Relaxed structures: P-3m1 ZrTe2(0001) on P4/mmm FePt(101)

6 cells of ZrTe2(0001) on 7 of FePt(101), with [1-100] along [12-1]; the film is strained by +4.5% and +1.8% in the plane and −3.2% along its normal. The learned potential PET-MAD placed the film on the substrate, for up to three pairs of terminations. DFT then relaxed up to 6 Å on each side of the interface, with the rest of the substrate held and the rest of the film rigid, and the same atoms of each slab alone.

The interface (42 Fe, 42 Pt, 24 Te and 12 Zr atoms), relaxed in r2SCAN+rVV10:
120
Lattice="-5.4544 4.6038 0 -8.1816 -9.2077 0 0 0 38.4" pbc="T T F"
Fe -8.182 -8.078 7.513
Pt -9.545 -5.776 7.513
Pt -6.818 -5.776 7.513
Fe -10.909 -3.474 7.513
Fe -8.182 -3.474 7.513
Fe -5.454 -3.474 7.513
Pt -9.545 -1.172 7.513
Pt -6.818 -1.172 7.513
Pt -4.091 -1.172 7.513
Pt -1.364 -1.172 7.513
Fe -8.182 1.13 7.513
Fe -5.454 1.13 7.513
Fe -2.727 1.13 7.513
Pt -4.091 3.432 7.513
Fe -10.909 -6.462 9.71
Fe -8.182 -6.462 9.71
Pt -12.272 -4.16 9.71
Pt -9.545 -4.16 9.71
Pt -6.818 -4.16 9.71
Pt -4.091 -4.16 9.71
Fe -10.909 -1.858 9.71
Fe -8.182 -1.858 9.71
Fe -5.454 -1.858 9.71
Fe -2.727 -1.858 9.71
Pt -6.818 0.444 9.71
Pt -4.091 0.444 9.71
Pt -1.364 0.444 9.71
Fe -5.454 2.746 9.71
Pt -9.545 -7.149 11.908
Pt -6.818 -7.149 11.908
Fe -10.909 -4.847 11.908
Fe -8.182 -4.847 11.908
Fe -5.454 -4.847 11.908
Pt -9.545 -2.545 11.908
Pt -6.818 -2.545 11.908
Pt -4.091 -2.545 11.908
Fe -8.182 -0.243 11.908
Fe -5.454 -0.243 11.908
Fe -2.727 -0.243 11.908
Pt -6.818 2.059 11.908
Pt -4.091 2.059 11.908
Fe -5.454 4.361 11.908
Fe -8.191 -7.824 14.111
Pt -12.285 -5.541 14.107
Pt -9.557 -5.545 14.107
Pt -6.826 -5.539 14.093
Fe -10.913 -3.229 14.102
Fe -8.201 -3.231 14.101
Fe -5.464 -3.231 14.097
Pt -9.549 -0.939 14.098
Pt -6.826 -0.939 14.102
Pt -4.097 -0.932 14.116
Pt -1.371 -0.921 14.11
Fe -8.171 1.381 14.101
Fe -5.462 1.38 14.114
Fe -2.751 1.375 14.112
Fe -10.937 -6.233 16.347
Fe -8.194 -6.242 16.317
Pt -12.294 -3.935 16.271
Pt -9.56 -3.932 16.276
Pt -6.837 -3.941 16.261
Pt -4.103 -3.942 16.253
Fe -10.918 -1.64 16.322
Fe -5.484 -1.638 16.327
Fe -2.717 -1.639 16.335
Pt -6.831 0.659 16.275
Pt -4.107 0.669 16.305
Pt -1.385 0.688 16.301
Fe -8.19 -1.641 16.36
Fe -5.481 2.964 16.366
Fe -10.967 -4.721 18.382
Fe -8.195 -4.69 18.416
Fe -5.419 -4.708 18.373
Pt -4.098 -2.35 18.436
Fe -8.21 -0.133 18.415
Fe -5.48 -0.127 18.419
Fe -2.709 -0.106 18.439
Fe -5.476 4.5 18.414
Pt -9.545 -6.953 18.515
Pt -6.836 -6.935 18.466
Pt -9.575 -2.406 18.515
Pt -6.812 -2.409 18.509
Pt -6.845 2.21 18.525
Pt -4.113 2.227 18.52
Te -8.723 -6.006 20.977
Te -12.806 -5.253 20.98
Te -6.041 -2.835 21.041
Te -7.334 0.949 21.003
Te -10.069 -2.109 21.074
Te -3.348 0.151 21.054
Zr -4.174 -4.358 22.749
Zr -6.904 -7.516 22.753
Zr -11.016 -6.732 22.771
Zr -8.265 -3.652 22.792
Zr -1.474 -1.332 22.757
Zr -5.552 -0.563 22.848
Te -9.167 -8.222 24.434
Te -6.428 -5.183 24.421
Te -10.537 -4.406 24.441
Te -3.704 -2.084 24.48
Te -7.849 -1.317 24.461
Te -5.085 1.78 24.47
Te -8.7 -5.906 27.654
Te -12.791 -5.139 27.654
Te -5.973 -2.837 27.654
Te -10.063 -2.07 27.654
Te -3.245 0.232 27.654
Te -7.336 1 27.654
Zr -6.875 -7.434 29.357
Zr -10.966 -6.666 29.357
Zr -4.148 -4.364 29.357
Zr -8.239 -3.597 29.357
Zr -1.421 -1.295 29.357
Zr -5.511 -0.528 29.357
Te -9.137 -8.182 31.06
Te -6.41 -5.112 31.06
Te -10.501 -4.345 31.06
Te -3.683 -2.043 31.06
Te -7.774 -1.276 31.06
Te -5.047 1.793 31.06

The slab of P4/mmm FePt(101) alone (42 Fe and 42 Pt atoms), relaxed in r2SCAN+rVV10:
84
Lattice="-5.4544 4.6038 0 -8.1816 -9.2077 0 0 0 24" pbc="T T F"
Fe -8.182 -8.078 6.507
Pt -9.545 -5.776 6.507
Pt -6.818 -5.776 6.507
Fe -10.909 -3.474 6.507
Fe -8.182 -3.474 6.507
Fe -5.454 -3.474 6.507
Pt -9.545 -1.172 6.507
Pt -6.818 -1.172 6.507
Pt -4.091 -1.172 6.507
Pt -1.364 -1.172 6.507
Fe -8.182 1.13 6.507
Fe -5.454 1.13 6.507
Fe -2.727 1.13 6.507
Pt -4.091 3.432 6.507
Fe -10.909 -6.462 8.704
Fe -8.182 -6.462 8.704
Pt -12.272 -4.16 8.704
Pt -9.545 -4.16 8.704
Pt -6.818 -4.16 8.704
Pt -4.091 -4.16 8.704
Fe -10.909 -1.858 8.704
Fe -8.182 -1.858 8.704
Fe -5.454 -1.858 8.704
Fe -2.727 -1.858 8.704
Pt -6.818 0.444 8.704
Pt -4.091 0.444 8.704
Pt -1.364 0.444 8.704
Fe -5.454 2.746 8.704
Pt -9.545 -7.149 10.901
Pt -6.818 -7.149 10.901
Fe -10.909 -4.847 10.901
Fe -8.182 -4.847 10.901
Fe -5.454 -4.847 10.901
Pt -9.545 -2.545 10.901
Pt -6.818 -2.545 10.901
Pt -4.091 -2.545 10.901
Fe -8.182 -0.243 10.901
Fe -5.454 -0.243 10.901
Fe -2.727 -0.243 10.901
Pt -6.818 2.059 10.901
Pt -4.091 2.059 10.901
Fe -5.454 4.361 10.901
Fe -8.186 -7.89 13.121
Pt -12.277 -5.559 13.08
Pt -9.55 -5.559 13.08
Pt -6.822 -5.559 13.08
Fe -10.913 -3.286 13.121
Fe -8.186 -3.286 13.121
Fe -5.459 -3.286 13.121
Pt -9.55 -0.956 13.08
Pt -6.822 -0.956 13.08
Pt -4.095 -0.956 13.08
Pt -1.368 -0.956 13.08
Fe -8.186 1.318 13.121
Fe -5.459 1.318 13.121
Fe -2.732 1.318 13.121
Fe -10.917 -6.37 15.165
Fe -8.19 -6.37 15.165
Fe -10.917 -1.766 15.165
Fe -8.19 -1.766 15.165
Fe -5.463 -1.766 15.165
Fe -2.735 -1.766 15.165
Fe -5.463 2.838 15.165
Pt -12.285 -4.044 15.388
Pt -9.558 -4.044 15.388
Pt -6.831 -4.044 15.388
Pt -4.103 -4.044 15.388
Pt -6.831 0.56 15.388
Pt -4.103 0.56 15.388
Pt -1.376 0.56 15.388
Pt -9.555 -6.434 17.346
Pt -6.828 -6.434 17.346
Pt -9.555 -1.83 17.346
Pt -6.828 -1.83 17.346
Pt -4.101 -1.83 17.346
Pt -6.828 2.774 17.346
Pt -4.101 2.774 17.346
Fe -8.197 -8.748 17.604
Fe -10.924 -4.144 17.604
Fe -8.197 -4.144 17.604
Fe -5.47 -4.144 17.604
Fe -8.197 0.46 17.604
Fe -5.47 0.46 17.604
Fe -2.743 0.46 17.604

The strained slab of P-3m1 ZrTe2(0001) alone (24 Te and 12 Zr atoms), relaxed in r2SCAN+rVV10:
36
Lattice="-5.4544 4.6038 0 -8.1816 -9.2077 0 0 0 23.04" pbc="T T F"
Te -8.625 -5.752 6.486
Te -12.716 -4.985 6.485
Te -5.899 -2.682 6.485
Te -9.989 -1.915 6.485
Te -3.171 0.387 6.485
Te -7.263 1.154 6.484
Zr -6.799 -7.267 8.2
Zr -10.89 -6.5 8.199
Zr -4.072 -4.197 8.199
Zr -8.163 -3.43 8.2
Zr -1.345 -1.129 8.199
Zr -5.436 -0.36 8.199
Te -9.069 -8.021 9.909
Te -6.342 -4.951 9.91
Te -10.433 -4.184 9.91
Te -3.616 -1.881 9.909
Te -7.706 -1.114 9.909
Te -4.978 1.955 9.909
Te -8.574 -5.676 13.112
Te -12.665 -4.909 13.112
Te -5.847 -2.607 13.112
Te -9.938 -1.839 13.112
Te -3.119 0.463 13.112
Te -7.21 1.23 13.112
Zr -6.749 -7.203 14.815
Zr -10.84 -6.436 14.815
Zr -4.022 -4.134 14.815
Zr -8.113 -3.367 14.815
Zr -1.294 -1.065 14.815
Zr -5.385 -0.297 14.815
Te -9.011 -7.951 16.518
Te -6.284 -4.882 16.518
Te -10.375 -4.115 16.518
Te -3.557 -1.813 16.518
Te -7.648 -1.046 16.518
Te -4.921 2.024 16.518
